Relaxed crystal structures

LaAu2In2 (P4/nmm), relaxed in r2SCAN:
{"group": "P4/nmm", "origin": 2, "cell": {"a": 4.649, "c": 11.212}, "sites": [["La", "2c", 0.25, 0.25, 0.2412], ["Au", "2a", 0.75, 0.25, 0], ["In", "2c", 0.25, 0.25, 0.8716], ["In", "2b", 0.75, 0.25, 0.5], ["Au", "2c", 0.25, 0.25, 0.6354]]}

LaAu2In2 (I4/mmm), relaxed in PBEsol:
{"group": "I4/mmm", "cell": {"a": 4.354, "c": 12.342}, "sites": [["La", "2a", 0, 0, 0], ["In", "4d", 0, 0.5, 0.25], ["Au", "4e", 0, 0, 0.3922]]}

LaAg2In2 (I4/mmm), relaxed in r2SCAN:
{"group": "I4/mmm", "cell": {"a": 4.512, "c": 12.005}, "sites": [["La", "2a", 0, 0, 0], ["In", "4d", 0, 0.5, 0.25], ["Ag", "4e", 0, 0, 0.3891]]}

LaAu3TlIn3 (Pmm2), relaxed in r2SCAN:
{"group": "Pmm2", "cell": {"a": 4.526, "b": 4.584, "c": 9.382}, "sites": [["La", "1a", 0, 0, 0], ["Au", "1a", 0, 0, 0.4908], ["Au", "1d", 0.5, 0.5, 0.1457], ["Au", "1d", 0.5, 0.5, 0.8621], ["In", "1b", 0, 0.5, 0.3195], ["In", "1c", 0.5, 0, 0.3136], ["In", "1b", 0, 0.5, 0.6752], ["Tl", "1c", 0.5, 0, 0.6817]]}

LaAu3In3Sn (Pmm2), relaxed in r2SCAN:
{"group": "Pmm2", "cell": {"a": 4.534, "b": 4.591, "c": 9.225}, "sites": [["La", "1a", 0, 0, 0], ["Au", "1a", 0, 0, 0.499], ["Au", "1d", 0.5, 0.5, 0.1449], ["Au", "1d", 0.5, 0.5, 0.8556], ["In", "1b", 0, 0.5, 0.3197], ["In", "1c", 0.5, 0, 0.3152], ["In", "1b", 0, 0.5, 0.6784], ["Sn", "1c", 0.5, 0, 0.6835]]}

LaAu3CdIn3 (Pmm2), relaxed in r2SCAN:
{"group": "Pmm2", "cell": {"a": 4.503, "b": 4.498, "c": 9.359}, "sites": [["La", "1a", 0, 0, 0], ["Au", "1a", 0, 0, 0.5011], ["Au", "1d", 0.5, 0.5, 0.1454], ["Au", "1d", 0.5, 0.5, 0.8598], ["In", "1b", 0, 0.5, 0.3223], ["In", "1c", 0.5, 0, 0.3225], ["In", "1b", 0, 0.5, 0.6816], ["Cd", "1c", 0.5, 0, 0.6816]]}

LaAgAu2In4 (P4/mmm), relaxed in r2SCAN:
{"group": "P4/mmm", "cell": {"a": 4.535, "c": 9.3}, "sites": [["La", "1a", 0, 0, 0], ["Ag", "1b", 0, 0, 0.5], ["Au", "2h", 0.5, 0.5, 0.1433], ["In", "4i", 0, 0.5, 0.3189]]}

LaAu3In4 (P4/nmm), relaxed in r2SCAN:
{"group": "P4/nmm", "origin": 2, "cell": {"a": 4.532, "c": 18.596}, "sites": [["La", "2c", 0.25, 0.25, 0.1617], ["Au", "2c", 0.25, 0.25, 0.9121], ["Au", "2c", 0.25, 0.25, 0.768], ["Au", "2c", 0.25, 0.25, 0.4101], ["In", "2a", 0.75, 0.25, 0], ["In", "2b", 0.75, 0.25, 0.5], ["In", "4f", 0.75, 0.25, 0.3194]]}

LaAu3In4 (R-3m), relaxed in r2SCAN:
{"group": "R-3m", "cell": {"a": 4.605, "c": 33.183}, "sites": [["La", "3b", 0, 0, 0.5], ["Au", "3a", 0, 0, 0], ["Au", "6c", 0, 0, 0.2193], ["In", "6c", 0, 0, 0.0882], ["In", "6c", 0, 0, 0.3038]]}
